Relaxed structures from a DFT study of Al on Cu's site paired with one Cu vacancy in CuAl (C2/m)

They can include metastable forms and reference structures, such as a clean host or a free molecule. Learned potentials proposed many of the starting structures, and made any amorphous part.

A periodic cell (Al51Cu48), relaxed in r2SCAN:
99
Lattice="2.0673 10.164 5.6228 -2.0673 10.164 -5.6228 -11.975 0 -0.0005" pbc="T T T"
Al -9.556 10.086 -5.545
Al -5.908 8.131 -4.373
Cu -4.298 10.124 -4.358
Cu -11.904 10.183 -4.262
Cu -10.254 12.183 -4.326
Cu -5.927 12.172 -4.285
Al -2.001 6.083 -3.02
Al -8.107 8.131 -3.034
Al -2.001 10.178 -3.021
Al -8.009 12.205 -3.024
Al -2.003 14.229 -3.034
Al -10.05 6.121 -2.794
Al -3.932 8.131 -2.796
Al -10.05 10.14 -2.794
Al -4.029 12.187 -2.831
Al -10.005 14.239 -2.797
Al -11.964 8.131 -2.697
Al -12.034 12.22 -2.59
Al -6.048 14.229 -2.596
Al -6.039 6.049 -2.544
Al -6.039 10.213 -2.545
Cu -2.151 4.067 -1.351
Cu -8.143 6.103 -1.352
Cu -2.081 8.13 -1.357
Cu -8.143 10.159 -1.352
Cu -2.151 12.195 -1.351
Cu -2.143 16.258 -1.353
Cu -9.784 4.075 -1.285
Cu -3.786 6.098 -1.276
Cu -9.8 8.131 -1.277
Cu -3.786 10.163 -1.277
Cu -9.784 12.186 -1.286
Cu -8.127 14.247 -1.335
Cu -3.791 14.202 -1.313
Cu -9.755 16.276 -1.25
Al -4.617 16.188 -0.121
Al -1.333 18.295 -0.101
Cu -11.965 0.012 0.005
Al -10.523 2.042 0.026
Al -1.455 2.03 -0.025
Cu -6.016 2.053 0.003
Al -7.454 4.067 -0.019
Al -4.552 4.065 0.021
Cu -0.001 4.062 0.001
Al -10.526 6.095 0.045
Cu -5.992 6.102 0.017
Al -1.436 6.096 -0.035
Cu -11.968 8.131 -0.003
Al -7.438 8.131 -0.016
Al -4.541 8.131 0.015
Al -10.525 10.167 0.044
Cu -5.992 10.16 0.016
Al -1.436 10.165 -0.036
Al -7.455 12.194 -0.02
Al -4.551 12.197 0.021
Cu -0.001 12.199 0.001
Al -10.523 14.22 0.027
Cu -6.015 14.208 0.003
Al -1.454 14.231 -0.025
Cu -11.965 16.25 0.006
Cu -5.979 18.294 0.018
Al -7.489 16.34 0.078
Al -10.432 18.295 0.083
Cu -2.203 4.06 1.275
Cu -8.182 6.098 1.289
Cu -3.843 6.094 1.348
Cu -9.815 8.131 1.341
Cu -2.196 8.131 1.268
Cu -8.182 10.164 1.288
Cu -3.843 10.167 1.347
Cu -2.203 12.202 1.275
Cu -8.187 14.243 1.297
Cu -3.86 14.253 1.338
Cu -2.231 16.301 1.266
Cu -9.821 4.069 1.357
Cu -9.821 12.193 1.356
Cu -9.837 16.244 1.362
Al -5.927 6.107 2.607
Al 0.065 8.131 2.575
Al -5.927 10.154 2.607
Al 0.064 12.196 2.589
Al -5.941 14.221 2.6
Al -1.932 6.095 2.771
Al -7.941 8.131 2.825
Al -1.932 10.167 2.771
Al -7.938 12.187 2.825
Al -1.962 14.239 2.792
Al -9.95 6.102 3.041
Al -3.966 8.131 3.019
Al -9.951 10.159 3.04
Al -3.981 12.196 3.027
Al -9.967 14.205 3.033
Cu -6.042 8.131 4.26
Cu -1.713 8.131 4.323
Cu -0.075 10.168 4.269
Cu -6.059 12.179 4.287
Cu -1.724 12.223 4.309
Cu -7.688 10.15 4.372
Al -2.55 10.237 5.501

A periodic cell (Al51Cu48), relaxed in r2SCAN:
99
Lattice="2.0673 10.164 5.6228 -2.0673 10.164 -5.6228 -11.975 0 -0.0005" pbc="T T T"
Al -6.483 10.197 -5.547
Cu -10.202 8.132 -4.328
Cu -11.889 10.156 -4.269
Cu -4.239 10.186 -4.305
Cu -10.25 12.216 -4.32
Cu -5.909 12.223 -4.264
Al -2.009 6.121 -3.035
Al -2.009 10.141 -3.035
Al -8.009 12.221 -3.029
Al -2.006 14.241 -3.027
Al -7.837 8.13 -2.914
Al -4.256 8.131 -2.896
Al -9.999 6.107 -2.809
Al -9.999 10.155 -2.809
Al -3.999 12.221 -2.832
Al -10.036 14.231 -2.795
Al -6.054 6.017 -2.593
Al -12.038 8.132 -2.591
Al -6.055 10.244 -2.594
Al -12.036 12.182 -2.595
Al -6.036 14.229 -2.595
Cu -2.208 8.131 -1.403
Cu -8.135 14.207 -1.361
Cu -9.785 4.071 -1.279
Cu -2.141 4.064 -1.349
Cu -8.131 6.096 -1.329
Cu -3.814 6.107 -1.336
Cu -9.769 8.131 -1.285
Cu -8.131 10.166 -1.329
Cu -3.814 10.155 -1.338
Cu -9.785 12.191 -1.279
Cu -2.141 12.199 -1.349
Cu -3.786 14.224 -1.297
Cu -9.785 16.267 -1.29
Cu -2.165 16.287 -1.329
Al -1.463 6.111 -0.057
Al -1.463 10.152 -0.058
Al -7.506 0.074 -0.018
Al -10.521 2.034 0.032
Cu -5.979 2.031 -0.006
Al -1.439 2.033 -0.03
Al -7.433 4.067 -0.015
Al -4.54 4.07 -0.009
Cu 0 4.075 0.001
Al -10.53 6.108 0.027
Cu -5.989 6.092 0.014
Cu -11.981 8.131 -0.021
Al -7.435 8.131 0.015
Al -4.536 8.131 -0.019
Al -10.53 10.155 0.027
Cu -5.989 10.17 0.013
Al -7.433 12.196 -0.016
Al -4.54 12.192 -0.01
Cu 0 12.187 0.001
Al -10.521 14.228 0.033
Cu -5.98 14.232 -0.006
Al -1.439 14.229 -0.03
Al -7.507 16.189 -0.018
Cu -11.973 16.264 -0.004
Al -10.536 18.296 0.031
Al -5.947 18.295 0.029
Al -1.489 18.295 0.03
Al -4.415 16.23 0.076
Cu -2.195 4.076 1.267
Cu -8.182 6.099 1.304
Cu -3.842 6.092 1.318
Cu -2.177 8.131 1.26
Cu -8.181 10.164 1.303
Cu -3.842 10.171 1.317
Cu -2.195 12.186 1.267
Cu -8.183 14.21 1.303
Cu -2.172 16.24 1.318
Cu -9.834 4.078 1.351
Cu -9.831 8.131 1.356
Cu -9.833 12.185 1.35
Cu -3.841 14.203 1.359
Cu -9.822 16.271 1.354
Al -5.925 6.075 2.601
Al 0.051 8.131 2.59
Al -5.924 10.188 2.601
Al 0.061 12.185 2.595
Al -5.942 14.206 2.594
Al -1.97 6.099 2.802
Al -7.938 8.132 2.825
Al -1.971 10.164 2.802
Al -7.969 12.196 2.827
Al -1.931 14.206 2.791
Al -4.015 8.132 2.877
Al -9.977 6.115 3.035
Al -9.977 10.147 3.034
Al -3.968 12.197 3.028
Al -9.969 14.244 3.028
Cu -6.008 8.132 4.288
Cu -1.789 8.131 4.303
Cu -0.098 10.139 4.293
Cu -7.717 10.16 4.333
Cu -6.067 12.22 4.262
Cu -1.719 12.202 4.326
Cu -9.905 10.163 5.619

A periodic cell (Al51Cu48), relaxed in r2SCAN:
99
Lattice="2.0673 10.164 5.6228 -2.0673 10.164 -5.6228 -11.975 0 -0.0005" pbc="T T T"
Al -6.589 10.146 -5.588
Cu -10.25 12.202 -4.364
Cu -10.276 8.131 -4.266
Cu -5.817 8.13 -4.255
Cu -11.904 10.155 -4.268
Cu -4.244 10.156 -4.306
Cu -5.918 12.192 -4.277
Al -2.017 5.995 -3.055
Al -7.947 8.13 -3.106
Al -2.017 10.267 -3.056
Al -7.997 12.2 -3.021
Al -2.02 14.228 -3.03
Al -10.01 6.045 -2.84
Al -10.01 10.217 -2.84
Al -4.052 12.229 -2.804
Al -9.999 14.226 -2.818
Al -3.77 8.131 -2.744
Al -6.039 6.109 -2.597
Al -12.275 8.131 -2.562
Al -6.039 10.152 -2.598
Al -12.021 12.227 -2.585
Al -6.042 14.245 -2.609
Cu -2.151 4.066 -1.351
Cu -8.145 6.145 -1.353
Cu -8.145 10.117 -1.353
Cu -2.152 12.196 -1.351
Cu -8.125 14.236 -1.36
Cu -9.779 4.076 -1.257
Cu -3.805 6.075 -1.322
Cu -3.805 10.186 -1.322
Cu -9.779 12.185 -1.256
Cu -3.791 14.243 -1.276
Cu -9.771 16.258 -1.283
Cu -2.145 16.262 -1.345
Al -9.778 8.131 -1.211
Al -1.504 6.178 -0.132
Al -4.47 8.131 -0.051
Al -1.504 10.083 -0.132
Al -10.534 2.028 0.024
Cu -5.986 2.018 -0.006
Al -1.462 2.024 -0.005
Cu -0.027 4.043 0.006
Al -7.431 4.066 -0.039
Al -4.543 4.056 0.019
Cu -5.977 6.081 -0.01
Cu -11.967 8.131 -0.03
Cu -5.977 10.18 -0.011
Al -7.432 12.196 -0.039
Al -4.543 12.205 0.019
Cu -0.027 12.219 0.006
Al -10.534 14.233 0.025
Cu -5.986 14.243 -0.006
Al -1.461 14.237 -0.005
Cu -11.974 16.26 -0.018
Al -7.436 16.276 -0.028
Al -4.522 16.279 0.035
Al -10.525 18.295 0.016
Cu -5.98 18.294 -0.011
Al -1.448 18.295 -0.02
Al -10.61 6.028 0.13
Al -7.307 8.13 0.051
Al -10.611 10.233 0.13
Cu -2.202 4.083 1.267
Cu -8.19 6.097 1.267
Cu -3.819 6.118 1.312
Cu -9.835 8.13 1.35
Cu -2.167 8.131 1.316
Cu -3.819 10.143 1.312
Cu -8.191 10.164 1.266
Cu -2.202 12.178 1.267
Cu -8.183 14.224 1.259
Cu -3.851 14.233 1.346
Cu -2.177 16.27 1.317
Cu -9.828 4.044 1.371
Cu -9.829 12.218 1.371
Cu -9.836 16.27 1.355
Al -5.926 6.112 2.577
Al 0.072 8.13 2.609
Al -5.927 10.149 2.576
Al 0.047 12.197 2.592
Al -5.93 14.225 2.602
Al -1.952 6.093 2.801
Al -7.956 8.131 2.822
Al -1.952 10.168 2.8
Al -7.931 12.199 2.804
Al -1.985 14.197 2.819
Al -9.955 6.089 3.039
Al -3.978 8.131 3.017
Al -9.955 10.171 3.038
Al -3.975 12.18 3.013
Al -9.954 14.198 3.038
Cu -6.064 8.13 4.278
Cu -1.724 8.13 4.314
Cu -7.703 10.168 4.339
Cu -0.078 10.163 4.278
Cu -6.058 12.189 4.263
Cu -1.724 12.182 4.347
Al -5.369 10.149 5.594
Cu -9.907 10.165 5.604

A periodic cell (Al51Cu48), relaxed in r2SCAN:
99
Lattice="2.0673 10.164 5.6228 -2.0673 10.164 -5.6228 -11.975 0 -0.0005" pbc="T T T"
Cu -2.07 10.165 -5.602
Cu -10.248 8.131 -4.353
Cu -10.252 12.187 -4.367
Cu -5.896 8.13 -4.3
Cu -11.9 10.16 -4.279
Cu -4.266 10.162 -4.33
Cu -5.921 12.175 -4.273
Al -7.989 8.13 -3.102
Al -2.014 6.083 -3.026
Al -2.014 10.178 -3.026
Al -8.002 12.199 -3.017
Al -2.021 14.2 -3.028
Al -10.005 6.072 -2.843
Al -4.02 8.13 -2.815
Al -10.004 10.19 -2.844
Al -4.043 12.199 -2.806
Al -9.989 14.2 -2.822
Al -12.067 8.131 -2.651
Al -6.058 6.108 -2.593
Al -6.058 10.153 -2.593
Al -12.021 12.191 -2.583
Al -6.048 14.244 -2.604
Cu -2.15 4.066 -1.351
Cu -2.15 12.195 -1.351
Cu -8.129 14.221 -1.357
Cu -3.79 6.095 -1.292
Cu -8.164 6.166 -1.314
Cu -2.135 8.13 -1.343
Cu -8.164 10.095 -1.315
Cu -3.791 10.165 -1.292
Cu -3.797 14.237 -1.287
Cu -9.79 16.266 -1.313
Cu -2.144 16.265 -1.348
Cu -9.778 4.101 -1.249
Cu -9.778 12.159 -1.248
Al -9.745 8.131 -1.093
Al -7.45 16.276 -0.066
Cu -5.992 18.294 -0.051
Al -10.527 2.024 -0.001
Cu -5.989 2.017 -0.002
Al -1.459 2.025 -0.023
Cu -0.009 4.037 0.001
Al -7.424 4.064 -0.032
Al -4.53 4.051 0.024
Cu -5.97 6.074 -0.014
Al -1.449 6.096 -0.029
Cu -11.936 8.13 -0.007
Al -4.51 8.13 0.017
Cu -5.971 10.187 -0.015
Al -1.449 10.164 -0.03
Al -7.425 12.197 -0.031
Al -4.531 12.209 0.024
Cu -0.009 12.224 0.001
Al -10.527 14.237 0
Cu -5.989 14.244 -0.002
Al -1.459 14.236 -0.023
Al -4.538 16.277 0.001
Cu -0.003 16.26 0.02
Al -10.528 18.294 -0.001
Al -1.446 18.294 -0.024
Al -4.537 20.311 0.001
Al -7.29 8.13 0.133
Al -10.595 6.065 0.258
Al -10.598 10.196 0.26
Cu -2.198 4.062 1.283
Cu -8.195 6.083 1.285
Cu -3.834 6.097 1.345
Cu -2.174 8.13 1.296
Cu -8.197 10.177 1.284
Cu -3.834 10.164 1.345
Cu -2.198 12.198 1.283
Cu -8.184 14.238 1.257
Cu -3.854 14.249 1.35
Cu -9.833 16.266 1.344
Cu -2.199 16.263 1.292
Cu -9.825 4.026 1.375
Cu -9.825 12.235 1.376
Al 0.243 8.131 2.533
Al -5.947 6.123 2.57
Al -5.948 10.137 2.57
Al 0.046 12.225 2.595
Al -5.934 14.227 2.607
Al -8.198 8.131 2.742
Al -1.946 6.101 2.799
Al -1.946 10.16 2.798
Al -7.921 12.225 2.8
Al -1.976 14.226 2.817
Al -3.989 8.13 3.015
Al -3.98 12.18 3.018
Al -9.953 14.233 3.04
Al -9.956 6.011 3.07
Al -9.955 10.251 3.072
Cu -6.133 8.13 4.213
Cu -1.685 8.13 4.276
Cu -7.722 10.159 4.311
Cu -0.077 10.159 4.275
Cu -6.061 12.204 4.266
Cu -1.73 12.188 4.336
Al -5.382 10.149 5.556

A periodic cell (Al51Cu48), relaxed in r2SCAN:
99
Lattice="2.0673 10.164 5.6228 -2.0673 10.164 -5.6228 -11.975 0 -0.0005" pbc="T T T"
Al -6.603 10.159 -5.617
Cu -10.247 8.131 -4.366
Cu -5.898 8.13 -4.285
Cu -11.899 10.165 -4.286
Cu -4.26 10.162 -4.337
Cu -10.249 12.195 -4.348
Cu -5.913 12.192 -4.279
Al -7.992 8.13 -3.089
Al -2 6.095 -3.013
Al -2 10.166 -3.014
Al -7.999 12.194 -3.023
Al -2.008 14.229 -3.021
Al -10.044 6.086 -2.805
Al -4.017 8.13 -2.824
Al -10.045 10.175 -2.804
Al -4.028 12.202 -2.816
Al -10.007 14.22 -2.81
Al -6.044 6.094 -2.606
Al -12.055 8.131 -2.615
Al -6.044 10.167 -2.606
Al -12.037 12.205 -2.596
Al -6.045 14.238 -2.6
Cu -8.134 6.139 -1.36
Cu -8.133 10.122 -1.36
Cu -8.13 14.22 -1.355
Cu -9.774 4.088 -1.257
Cu -2.153 4.072 -1.34
Cu -3.788 6.096 -1.294
Cu -2.141 8.131 -1.343
Cu -3.789 10.165 -1.295
Cu -9.773 12.173 -1.257
Cu -2.153 12.189 -1.34
Cu -3.796 14.235 -1.296
Cu -9.777 16.257 -1.284
Cu -2.151 16.26 -1.342
Al -9.787 8.131 -1.131
Cu -0.004 0.005 -0.001
Al -10.532 2.039 0.013
Cu -5.988 2.025 -0.001
Al -1.46 2.037 -0.019
Al -7.435 4.069 -0.032
Al -4.532 4.059 0.016
Cu -0.018 4.077 0.001
Cu -5.976 6.082 -0.011
Al -1.406 6.164 -0.036
Al -4.511 8.13 0.012
Al -1.406 10.097 -0.036
Cu -5.976 10.179 -0.011
Al -7.435 12.192 -0.032
Al -4.532 12.202 0.016
Cu -0.018 12.185 0.001
Al -10.532 14.222 0.014
Cu -5.987 14.236 0
Al -1.459 14.224 -0.019
Al -7.434 16.262 -0.039
Al -4.535 16.266 0.007
Cu -0.003 16.256 -0.001
Al -10.532 18.295 0.024
Cu -5.982 18.294 -0.03
Al -1.447 18.295 -0.045
Al -7.308 8.13 0.052
Al -10.619 6.064 0.174
Al -10.62 10.197 0.175
Cu -2.203 4.075 1.279
Cu -8.187 6.095 1.276
Cu -3.844 6.093 1.346
Cu -9.844 8.13 1.347
Cu -2.204 8.13 1.253
Cu -8.188 10.165 1.275
Cu -3.844 10.168 1.345
Cu -2.203 12.187 1.279
Cu -8.182 14.229 1.275
Cu -3.845 14.233 1.344
Cu -9.832 16.261 1.337
Cu -2.193 16.263 1.286
Cu -9.823 4.037 1.365
Cu -9.823 12.224 1.365
Al 0.021 8.131 2.509
Al -5.934 6.099 2.588
Al -5.935 10.162 2.587
Al 0.059 12.196 2.602
Al -5.931 14.231 2.6
Al -1.935 6.117 2.778
Al -7.957 8.13 2.824
Al -1.935 10.144 2.778
Al -7.939 12.204 2.812
Al -1.96 14.223 2.807
Al -9.97 6.108 3.034
Al -3.972 8.131 3.014
Al -9.971 10.153 3.034
Al -3.978 12.187 3.022
Al -9.97 14.22 3.027
Cu -6.063 8.131 4.26
Cu -1.711 8.13 4.333
Cu -7.71 10.168 4.338
Cu -0.084 10.165 4.281
Cu -6.063 12.205 4.267
Cu -1.729 12.19 4.326
Al -5.367 10.164 5.584

A periodic cell (Al51Cu48), relaxed in r2SCAN:
99
Lattice="2.0673 10.164 5.6228 -2.0673 10.164 -5.6228 -11.975 0 -0.0005" pbc="T T T"
Cu -10.247 8.132 -4.351
Al -5.958 8.131 -4.399
Cu -4.295 10.131 -4.349
Cu -11.903 10.163 -4.268
Cu -10.258 12.182 -4.346
Cu -5.915 12.181 -4.29
Al -2.011 6.09 -3.024
Al -8.076 8.131 -2.983
Al -2.011 10.172 -3.024
Al -8.004 12.209 -3.024
Al -2 14.229 -3.038
Al -10.004 6.11 -2.825
Al -3.984 8.131 -2.792
Al -10.004 10.153 -2.825
Al -4.024 12.19 -2.829
Al -10.009 14.229 -2.809
Al -6.06 6.044 -2.562
Al -12.027 8.131 -2.595
Al -6.06 10.217 -2.562
Al -12.026 12.196 -2.595
Al -6.047 14.229 -2.603
Cu -2.145 4.068 -1.357
Cu -2.145 12.194 -1.357
Cu -2.137 16.255 -1.359
Cu -9.78 4.07 -1.284
Cu -8.143 6.098 -1.327
Cu -3.795 6.101 -1.277
Cu -2.13 8.131 -1.342
Cu -8.143 10.165 -1.327
Cu -3.795 10.161 -1.279
Cu -9.78 12.193 -1.284
Cu -8.133 14.236 -1.34
Cu -3.782 14.204 -1.312
Cu -9.77 16.259 -1.279
Cu -9.798 8.132 -1.24
Al -4.61 16.219 -0.133
Al -1.354 18.295 -0.093
Cu -11.97 0.011 0.003
Al -10.522 2.034 0.024
Cu -6.004 2.023 0.002
Al -1.453 2.03 -0.026
Cu -11.974 4.066 -0.004
Al -7.446 4.06 -0.015
Al -4.545 4.059 0.013
Al -10.531 6.095 0.034
Cu -5.991 6.092 0.024
Al -1.447 6.096 -0.026
Al -7.435 8.131 -0.015
Al -4.551 8.131 0.049
Cu -0.003 8.131 0.006
Al -10.531 10.167 0.034
Cu -5.991 10.171 0.024
Al -1.447 10.166 -0.026
Cu -11.975 12.196 -0.005
Al -7.446 12.203 -0.015
Al -4.545 12.203 0.012
Al -10.522 14.228 0.024
Cu -6.004 14.239 0.002
Al -1.453 14.232 -0.026
Cu -11.971 16.252 0.004
Al -7.382 16.331 -0.017
Al -10.506 18.296 0.025
Al -7.383 20.26 -0.017
Cu -9.823 4.063 1.349
Cu -2.198 4.058 1.278
Cu -8.18 6.099 1.295
Cu -3.843 6.093 1.343
Cu -2.213 8.131 1.274
Cu -8.18 10.164 1.295
Cu -3.843 10.17 1.342
Cu -9.823 12.2 1.348
Cu -2.198 12.204 1.278
Cu -8.19 14.245 1.277
Cu -3.847 14.245 1.333
Cu -2.228 16.296 1.274
Cu -9.827 8.131 1.363
Cu -9.836 16.264 1.355
Al -5.908 6.116 2.628
Al 0.055 8.131 2.581
Al -5.908 10.147 2.627
Al 0.067 12.197 2.585
Al -5.936 14.218 2.599
Al -1.949 6.108 2.789
Al -7.944 8.132 2.817
Al -1.95 10.154 2.789
Al -7.942 12.198 2.814
Al -1.956 14.236 2.794
Al -9.959 6.096 3.03
Al -9.959 10.167 3.03
Al -3.98 12.197 3.02
Al -9.959 14.23 3.028
Al -3.941 8.132 3.129
Cu -6.068 8.132 4.297
Cu -7.703 10.169 4.344
Cu -0.069 10.172 4.264
Cu -6.066 12.191 4.283
Cu -1.714 12.222 4.311
Cu -1.713 8.131 4.35
Al -2.543 10.207 5.49

A periodic cell (Al51Cu48), relaxed in r2SCAN:
99
Lattice="2.0673 10.164 5.6228 -2.0673 10.164 -5.6228 -11.975 0 -0.0005" pbc="T T T"
Al -6.61 10.172 -5.602
Cu -2.071 10.158 -5.594
Cu -10.245 8.125 -4.36
Cu -10.259 12.207 -4.361
Cu -5.876 8.134 -4.303
Cu -11.889 10.159 -4.26
Cu -4.257 10.163 -4.326
Cu -5.906 12.196 -4.287
Al -7.965 8.124 -3.098
Al -8.006 12.212 -3.061
Al -2.004 6.096 -3.018
Al -2.002 10.163 -3.014
Al -2.015 14.221 -3.023
Al -10 6.105 -2.809
Al -4.021 8.133 -2.799
Al -9.999 10.148 -2.824
Al -4.033 12.194 -2.806
Al -10.021 14.253 -2.83
Al -6.035 6.112 -2.586
Al -11.982 8.133 -2.578
Al -6.027 10.155 -2.61
Al -12.027 12.196 -2.594
Al -6.057 14.246 -2.616
Cu -2.136 4.061 -1.352
Cu -8.118 6.068 -1.391
Cu -2.117 8.128 -1.353
Cu -8.099 10.196 -1.426
Cu -8.139 14.257 -1.386
Cu -9.788 4.054 -1.292
Cu -3.787 6.112 -1.276
Cu -3.787 10.158 -1.284
Cu -9.778 12.195 -1.289
Cu -2.146 12.2 -1.348
Cu -3.798 14.238 -1.296
Cu -2.152 16.26 -1.343
Cu -9.77 16.247 -1.242
Al -9.361 8.122 -0.901
Al -7.398 12.247 -0.113
Al -10.528 2.023 0.029
Cu -5.994 2.047 -0.014
Al -1.461 2.023 -0.019
Cu -0.013 4.032 0
Al -7.448 4.09 -0.03
Al -4.538 4.071 0.019
Cu -6.001 6.101 -0.019
Al -1.453 6.094 -0.017
Cu -11.927 8.112 -0.023
Al -4.564 8.138 0.025
Al -10.688 10.217 -0.008
Cu -5.981 10.203 -0.021
Al -1.488 10.161 -0.013
Al -4.519 12.212 0.023
Cu -0.024 12.236 0.01
Al -10.523 14.22 0.037
Al -1.466 14.242 -0.018
Cu -5.98 14.254 -0.014
Al -7.426 16.261 -0.032
Al -4.533 16.27 0.021
Cu 0 16.262 0.011
Al -10.533 18.289 0.047
Cu -5.981 18.3 -0.022
Al -1.45 18.295 -0.022
Al -10.573 6.026 0.086
Al -8.173 9.93 1.016
Cu -8.223 6.185 1.181
Cu -2.197 4.061 1.287
Cu -3.857 6.108 1.341
Cu -2.203 8.13 1.272
Cu -3.856 10.165 1.347
Cu -9.803 12.126 1.339
Cu -2.196 12.202 1.302
Cu -8.189 14.206 1.257
Cu -3.841 14.241 1.346
Cu -2.19 16.266 1.297
Cu -9.839 4.047 1.363
Cu -9.821 16.252 1.375
Cu -9.895 8.153 1.47
Al -5.977 6.117 2.541
Al 0.016 8.13 2.627
Al -5.935 10.12 2.599
Al 0.066 12.196 2.602
Al -5.934 14.231 2.583
Al -1.968 6.1 2.805
Al -1.971 10.16 2.812
Al -7.936 12.167 2.789
Al -1.963 14.238 2.822
Al -7.959 8.072 2.864
Al -9.959 6.073 3.039
Al -3.983 8.116 3.017
Al -3.986 12.201 3.018
Al -9.957 14.211 3.019
Al -9.964 10.17 3.085
Cu -6.064 8.13 4.285
Cu -1.733 8.134 4.341
Cu -0.098 10.171 4.294
Cu -6.072 12.189 4.252
Cu -1.732 12.199 4.326
Cu -7.71 10.154 4.37
Al -5.36 10.17 5.598

A periodic cell (Al51Cu48), relaxed in r2SCAN:
99
Lattice="2.0673 10.164 5.6228 -2.0673 10.164 -5.6228 -11.975 0 -0.0005" pbc="T T T"
Cu -2.065 10.162 -5.618
Cu -10.195 8.131 -4.342
Cu -4.294 10.112 -4.347
Cu -11.892 10.157 -4.272
Cu -10.258 12.198 -4.342
Cu -5.909 12.201 -4.274
Al -1.976 6.09 -2.999
Al -1.999 10.177 -3.022
Al -8.002 12.198 -3.03
Al -2.031 14.258 -3.009
Al -7.98 8.108 -2.92
Al -10.009 6.095 -2.807
Al -3.934 8.138 -2.803
Al -10.009 10.154 -2.814
Al -4.024 12.203 -2.814
Al -10.038 14.213 -2.814
Al -6.03 5.987 -2.551
Al -12.018 8.137 -2.598
Al -6.043 10.173 -2.595
Al -12.035 12.194 -2.597
Al -6.035 14.217 -2.567
Cu -2.145 12.2 -1.352
Cu -8.146 14.183 -1.381
Cu -9.777 4.063 -1.286
Cu -2.142 4.066 -1.339
Cu -8.138 6.098 -1.325
Cu -3.774 6.102 -1.287
Cu -9.79 8.126 -1.253
Cu -2.11 8.134 -1.328
Cu -8.127 10.153 -1.348
Cu -3.791 10.181 -1.29
Cu -9.787 12.179 -1.284
Cu -3.799 14.256 -1.266
Cu -9.814 16.258 -1.336
Cu -2.171 16.281 -1.323
Al -5.997 18.11 -0.094
Al -1.355 18.282 -0.1
Al -4.542 0.078 -0.043
Al -10.534 2.033 0.026
Al -1.455 2.028 -0.015
Cu -5.994 2.056 -0.004
Al -7.443 4.073 -0.019
Al -4.539 4.072 0.009
Cu -0.005 4.064 0.014
Al -10.531 6.094 0.038
Cu -5.988 6.103 0.006
Al -1.448 6.092 0.021
Al -7.429 8.136 0.006
Al -4.542 8.139 -0.024
Cu 0.004 8.13 0.01
Al -10.531 10.164 0.029
Cu -5.985 10.19 -0.003
Al -1.438 10.171 -0.033
Al -7.438 12.2 -0.025
Al -4.548 12.249 0.021
Cu -0.003 12.207 -0.003
Al -10.513 14.225 0.022
Al -1.478 14.244 -0.029
Cu -6.001 14.276 -0.002
Cu -11.955 16.247 -0.001
Al -7.648 16.152 -0.024
Al -10.485 18.287 0.022
Al -3.792 18.09 1.173
Cu -2.204 4.066 1.296
Cu -8.19 6.099 1.302
Cu -3.838 6.095 1.327
Cu -2.18 8.132 1.264
Cu -8.184 10.163 1.283
Cu -3.844 10.188 1.316
Cu -2.192 12.199 1.276
Cu -8.192 14.187 1.318
Cu -3.831 14.279 1.314
Cu -2.135 16.27 1.327
Cu -9.849 4.061 1.354
Cu -9.839 8.133 1.358
Cu -9.835 12.186 1.351
Cu -9.832 16.262 1.367
Al -5.926 6.061 2.591
Al 0.037 8.114 2.592
Al -5.931 10.195 2.589
Al 0.063 12.19 2.593
Al -5.929 14.233 2.56
Al -7.956 8.14 2.811
Al -1.958 10.173 2.785
Al -7.955 12.186 2.818
Al -1.94 14.226 2.788
Al -2.065 6.106 2.928
Al -4.023 8.153 2.855
Al -9.99 6.105 3.03
Al -9.973 10.157 3.026
Al -3.968 12.226 3.013
Al -9.966 14.216 3.046
Cu -6.042 8.134 4.248
Cu -1.773 8.158 4.308
Cu -7.711 10.166 4.336
Cu -0.088 10.163 4.274
Cu -6.056 12.214 4.257
Cu -1.716 12.228 4.318
Al -5.389 10.2 5.599
